Relaxed surfaces of Os2LaLi2O7 (Cmc21)

Miller indices refer to the conventional cell with roughly a = 18.3 Å, b = 5.5 Å, c = 5.5 Å. A slab's termination, or an adsorbate's site, needn't be the most stable one. Unless it was free, the lattice is the bulk crystal's, which may come from another functional.

A (100) slab (8 La, 16 Li, 56 O and 16 Os atoms), relaxed in r2SCAN:
96
Lattice="5.5078 0 0 0 11.0363 0 0 0 34.0369" pbc="T T F"
O 0.026 0.827 8.707
Li 3.589 0.903 8.747
Li 0.829 4.601 8.743
O 2.775 4.686 8.708
O 0.026 6.345 8.707
Li 3.589 6.421 8.747
Li 0.829 10.119 8.743
O 2.775 10.204 8.708
O 3.844 2.421 10.293
O 1.099 3.124 10.278
O 3.844 7.939 10.293
O 1.099 8.642 10.278
Os 0.083 1.386 10.451
Os 2.831 4.109 10.454
Os 0.083 6.904 10.451
Os 2.831 9.627 10.454
O 1.615 0.138 10.983
O 4.351 5.326 10.965
O 1.615 5.656 10.983
O 4.351 10.844 10.965
O 0.064 1.736 12.516
O 2.825 3.751 12.528
La 0.248 4.158 12.549
O 0.064 7.254 12.516
O 2.825 9.269 12.528
La 0.248 9.676 12.549
La 3.001 1.329 12.554
La 3.001 6.847 12.554
O 1.595 0.126 14.128
O 4.374 5.373 14.127
O 1.595 5.645 14.128
O 4.374 10.892 14.127
Os 0.101 1.372 14.585
Os 2.86 4.113 14.589
Os 0.101 6.891 14.585
Os 2.86 9.631 14.589
O 3.975 2.462 14.701
O 1.225 2.963 14.686
O 3.975 7.98 14.701
O 1.225 8.481 14.686
O 0.136 1.11 16.424
O 2.883 4.364 16.421
O 0.136 6.628 16.424
O 2.883 9.883 16.421
Li 1.488 2.742 16.799
Li 4.241 2.719 16.797
Li 4.241 8.237 16.797
Li 1.488 8.26 16.799
Li 1.487 5.511 17.24
Li 4.242 5.488 17.237
Li 1.487 11.03 17.24
Li 4.242 11.006 17.237
O 2.89 1.602 17.613
O 0.129 3.866 17.616
O 2.89 7.12 17.613
O 0.129 9.384 17.616
O 1.221 0.25 19.336
O 1.221 5.768 19.336
Os 0.106 4.118 19.448
O 3.979 5.267 19.351
Os 0.106 9.636 19.448
O 3.979 10.785 19.351
Os 2.855 1.34 19.452
Os 2.855 6.858 19.452
O 4.349 2.585 19.909
O 1.621 2.857 19.91
O 4.349 8.104 19.909
O 1.621 8.375 19.91
O 2.818 0.976 21.521
La 0.247 1.383 21.482
La 3.002 4.072 21.488
O 0.071 4.479 21.509
O 2.818 6.494 21.521
La 0.247 6.901 21.482
La 3.002 9.591 21.488
O 0.071 9.997 21.509
O 4.369 2.574 23.054
O 1.597 2.904 23.072
O 4.369 8.092 23.054
O 1.597 8.422 23.072
Os 2.837 1.326 23.586
Os 0.077 4.121 23.583
Os 2.837 6.844 23.586
Os 0.077 9.639 23.583
O 1.09 0.291 23.744
O 1.09 5.809 23.744
O 3.853 5.106 23.759
O 3.853 10.624 23.759
Li 0.835 1.809 25.29
O 2.78 1.885 25.33
O 0.021 3.544 25.329
Li 3.583 3.629 25.294
Li 0.835 7.327 25.29
O 2.78 7.403 25.33
O 0.021 9.063 25.329
Li 3.583 9.147 25.294

A (311) slab (16 La, 32 Li, 112 O and 32 Os atoms), relaxed in r2SCAN with the first 72 atoms held:
192
Lattice="12.1969 0 0 4.7214 13.6843 0 0 0 28.4389" pbc="T T F"
O 2.974 2.541 11.929
O 11.433 9.383 11.929
La 10.268 2.385 12.337
La 6.53 9.227 12.337
O 12.6 3.544 12.416
La 8.421 5.785 12.365
O 8.862 10.386 12.416
La 4.683 12.627 12.365
O 3.518 5.442 12.636
O 11.977 12.284 12.636
Os 1.464 1.893 12.78
Os 11.79 5.308 12.785
Os 9.923 8.735 12.78
Os 8.053 12.15 12.785
O 5.71 1.819 12.923
O 14.169 8.661 12.923
Li 4.335 3.472 12.964
Li 12.794 10.314 12.964
O 8.073 3.493 13.129
O 4.335 10.335 13.129
O 2.157 0.027 13.19
Li 14.354 6.705 13.218
O 10.616 6.869 13.19
Li 10.616 13.547 13.218
O 6.089 6.203 13.449
O 14.548 13.045 13.449
O 11.937 1.185 13.701
O 8.2 8.027 13.701
O 10.489 4.324 14.083
O 6.751 11.166 14.083
O 12.937 5.535 14.356
O 9.2 12.377 14.356
Li 4.361 5.675 14.614
Li 12.82 12.518 14.614
O 1.97 2.381 14.673
O 10.429 9.223 14.673
O 9.489 1.803 14.777
Li 5.869 2.092 14.835
O 5.751 8.645 14.777
Li 14.328 8.934 14.835
O 4.52 3.769 14.919
O 8.26 5.606 14.938
O 12.979 10.611 14.919
O 4.522 12.448 14.938
Os 10.636 0.235 15.025
Os 8.766 3.654 15.033
Os 6.898 7.077 15.025
Os 5.028 10.497 15.033
O 6.712 0.133 15.197
O 2.974 6.975 15.197
La 12.158 3.376 15.633
La 10.268 6.818 15.605
La 8.421 10.219 15.633
La 6.53 13.66 15.605
O 4.14 1.135 15.683
O 12.6 7.977 15.683
O 7.255 3.033 15.903
O 3.518 9.875 15.903
Os 13.661 6.327 16.048
Os 9.923 13.169 16.048
Os 3.331 2.899 16.052
Os 11.79 9.741 16.052
Li 8.073 1.063 16.231
O 5.71 6.252 16.191
Li 4.335 7.905 16.231
O 14.169 13.095 16.191
O 11.81 1.084 16.397
O 8.073 7.926 16.397
Li 5.895 4.296 16.486
O 2.157 4.461 16.457
Li 14.354 11.139 16.486
O 10.616 11.303 16.457
O 1.9 4.23 7.565
O 10.359 11.072 7.565
O 3.493 0.981 7.751
Li 12.339 3.605 7.814
O 11.952 7.824 7.751
Li 8.601 10.449 7.814
Li 2.327 2.437 7.976
Li 10.785 9.279 7.978
O 8.533 3.523 8.141
Li 10.467 6.62 8.058
O 4.794 10.365 8.141
Li 6.727 13.465 8.059
O 10.284 0.184 8.267
O 12.753 1.787 8.31
O 6.546 7.026 8.268
O 9.014 8.63 8.31
O 11.292 4.912 8.647
O 7.554 11.754 8.647
Os 4.9 1.552 8.724
Os 3.067 5.033 8.677
O 14.296 6.709 8.675
Os 13.359 8.394 8.724
Os 11.525 11.876 8.677
O 10.558 13.552 8.676
O 4.151 3.392 8.764
O 12.61 10.235 8.764
La 8.375 1.319 8.986
La 6.528 4.735 9.014
La 4.636 8.161 8.986
La 14.986 11.577 9.014
O 8.848 6.004 9.118
O 5.11 12.846 9.119
Os 11.692 0.863 9.505
Os 9.758 4.28 9.509
Os 7.954 7.705 9.505
Os 6.02 11.122 9.509
Li 12.663 5.807 9.685
Li 8.924 12.648 9.686
O 10.44 2.396 9.874
O 6.702 9.238 9.874
O 4.29 5.821 9.99
O 12.749 12.663 9.99
O 6.085 2.094 10.108
O 14.542 8.936 10.109
O 8.158 3.805 10.632
O 4.42 10.647 10.632
O 6.777 6.682 10.866
O 15.235 13.525 10.866
O 0.61 1.148 11.139
O 9.07 7.99 11.139
O 10.479 4.792 11.384
O 6.741 11.634 11.384
O 8.262 1.171 11.59
Li 4.35 1.261 11.57
O 5.714 4.243 11.568
Li 2.21 4.419 11.622
O 12.955 6.164 11.596
O 4.525 8.014 11.589
Li 12.809 8.103 11.569
O 14.173 11.085 11.567
Li 10.669 11.261 11.623
O 9.217 13.006 11.596
Os 6.9 2.688 11.755
Os 5.048 6.063 11.759
Os 15.359 9.53 11.755
Os 13.507 12.905 11.759
O 9.737 3.913 16.7
O 5.999 10.756 16.7
O 11.895 5.549 16.831
O 8.158 12.392 16.831
O 2.079 1.874 17.312
O 10.538 8.716 17.312
O 4.585 2.966 17.524
O 13.044 9.809 17.525
O 13.929 6.824 17.899
O 10.192 13.666 17.899
Li 8.041 3.322 17.968
Li 4.304 10.165 17.968
Li 5.942 6.582 18.113
Li 14.401 13.425 18.113
O 11.973 3.214 18.19
O 9.557 6.34 18.168
O 8.236 10.057 18.19
O 5.82 13.182 18.168
Os 12.593 1.305 18.345
O 8.406 1.422 18.334
Os 10.651 4.735 18.292
Os 8.855 8.147 18.345
O 4.668 8.264 18.334
Os 6.914 11.577 18.292
O 6.716 4.715 18.408
O 15.175 11.557 18.408
O 4.2 5.669 18.932
O 12.659 12.511 18.933
Os 6.926 0.535 19.063
Os 5.114 3.959 19.078
Os 3.188 7.377 19.062
Os 13.574 10.801 19.078
O 11.064 0.662 19.18
La 1.755 4.428 19.245
O 7.326 7.504 19.18
La 10.215 11.27 19.245
La 3.703 1.039 19.422
Li 9.831 2.083 19.437
O 9.411 3.94 19.411
Li 8.108 5.566 19.352
La 12.161 7.882 19.422
Li 6.092 8.925 19.437
O 5.674 10.782 19.411
Li 4.37 12.408 19.352
O 5.988 2.229 19.508
O 14.447 9.071 19.508
O 11.753 5.49 19.625
O 8.016 12.332 19.625
O 1.376 1.799 19.848
O 9.835 8.641 19.849
O 3.616 3.306 20.135
O 12.076 10.149 20.136
O 14.206 6.563 20.341
O 10.468 13.405 20.341

A (111) slab (12 La, 24 Li, 84 O and 24 Os atoms), relaxed in r2SCAN with the first 48 atoms held:
144
Lattice="10.8879 0 0 -2.5029 13.1467 0 0 0 26.6508" pbc="T T F"
O 5.838 0.166 11.63
O -0.857 6.74 11.63
O 8.08 2.718 11.772
O 1.384 9.292 11.772
La 8.393 0.34 12.213
La -0.416 3.604 12.183
La 1.698 6.914 12.213
La 3.777 10.177 12.183
O -0.167 1.044 12.426
O 4.025 7.617 12.426
O 2.679 4.527 12.569
O 6.871 11.1 12.569
Li 4.226 3.107 13.027
O 5.869 4.134 13.036
Li 8.418 9.68 13.027
O -0.827 10.707 13.036
Li 6.683 6.127 13.093
Li -0.012 12.7 13.093
O 8.5 4.981 13.183
O 1.805 11.554 13.183
O 3.898 1.175 13.36
O 8.091 7.748 13.36
Os 5.359 0.058 13.573
Os 7.463 3.347 13.576
Os 9.552 6.632 13.573
Os 0.768 9.92 13.576
O 0.289 5.353 13.774
O 4.482 11.926 13.774
O 6.767 1.497 13.854
O 0.072 8.071 13.854
O 1.149 2.769 14.12
O 5.341 9.342 14.12
O 9.253 2.489 14.215
O 2.558 9.062 14.215
Os -0.034 1.185 14.449
Os 2.058 4.473 14.443
Os 4.158 7.758 14.449
Os 6.25 11.046 14.443
O 2.691 6.375 14.536
O 6.884 12.948 14.536
O 1.41 0.051 14.685
O 5.603 6.625 14.685
Li 2.828 1.663 14.911
Li 7.021 8.236 14.911
O 3.624 3.657 15.02
Li 5.294 4.733 15.02
O 7.817 10.23 15.02
Li -1.401 11.306 15.02
O 8.934 2.515 7.937
O 2.238 9.088 7.937
O 0.174 5.554 8.033
O 4.367 12.128 8.033
La 0.393 3.155 8.406
La 2.484 6.416 8.446
La 4.586 9.728 8.406
La 6.677 12.989 8.446
O 0.802 0.726 8.622
O 2.613 4.02 8.61
O 4.994 7.299 8.622
O 6.805 10.593 8.61
O 4.505 0.35 9.219
Li 7.009 5.956 9.235
O 8.697 6.923 9.219
Li 0.314 12.53 9.235
Li 5.271 2.343 9.328
Li -1.425 8.916 9.328
O 7.071 1.258 9.478
O 6.762 3.982 9.461
O 0.376 7.831 9.478
O 0.066 10.555 9.461
Os 8.199 2.826 9.669
Os -0.587 6.152 9.708
Os 1.504 9.399 9.669
Os 3.605 12.725 9.708
O 9.601 4.261 9.957
O 2.905 10.834 9.957
O 9.66 1.477 10.172
O 2.965 8.051 10.172
O 3.926 5.565 10.337
O 8.118 12.139 10.337
O 1.154 5.326 10.487
O 5.346 11.899 10.487
Os 0.621 0.725 10.58
O 1.271 2.613 10.646
Os 2.732 4.012 10.606
Os 4.813 7.298 10.58
O 5.464 9.186 10.646
Os 6.925 10.585 10.606
O 4.184 2.87 10.846
O 8.377 9.444 10.846
Li 5.66 4.462 11.063
O 6.425 6.501 11.091
Li -1.035 11.036 11.063
O -0.27 13.075 11.091
Li 3.924 0.969 11.203
Li 8.116 7.542 11.203
O 7.282 3.981 15.377
O 0.587 10.554 15.377
O 9.506 6.459 15.525
O 2.811 13.032 15.525
La 7.613 0.77 16.09
La 0.918 7.344 16.09
La 9.698 4.084 16.186
O 1.207 4.746 16.207
La 3.003 10.657 16.186
O 5.4 11.319 16.207
O -0.096 1.75 16.272
O 4.096 8.323 16.272
Li 1.459 0.165 16.961
Li 3.838 3.298 17.018
Li 5.651 6.738 16.961
Li 8.031 9.871 17.018
O 2.978 1.403 17.135
O 7.171 7.977 17.134
O 5.17 4.825 17.216
O -1.526 11.398 17.216
Os 4.583 0.458 17.302
O 5.604 2.13 17.286
Os 8.775 7.031 17.302
O -1.092 8.704 17.286
Os 6.686 3.743 17.423
Os -0.01 10.317 17.423
O 8.336 2.563 17.618
O 7.898 5.294 17.614
O 1.641 9.137 17.618
O 1.202 11.867 17.614
O -0.344 6.025 17.757
O 3.849 12.598 17.757
O 2.35 6.511 18.131
O 6.543 13.084 18.131
Os 1.253 4.879 18.165
Os 5.446 11.453 18.165
Os 10.027 1.596 18.274
Os 3.332 8.17 18.274
O 0.016 3.35 18.413
O 4.208 9.923 18.413
Li 1.96 2.095 18.681
O 2.714 3.899 18.727
Li 4.075 5.432 18.685
Li 6.152 8.669 18.681
O 6.906 10.473 18.727
Li 8.267 12.006 18.685
O 0.643 0.687 18.852
O 4.836 7.26 18.852
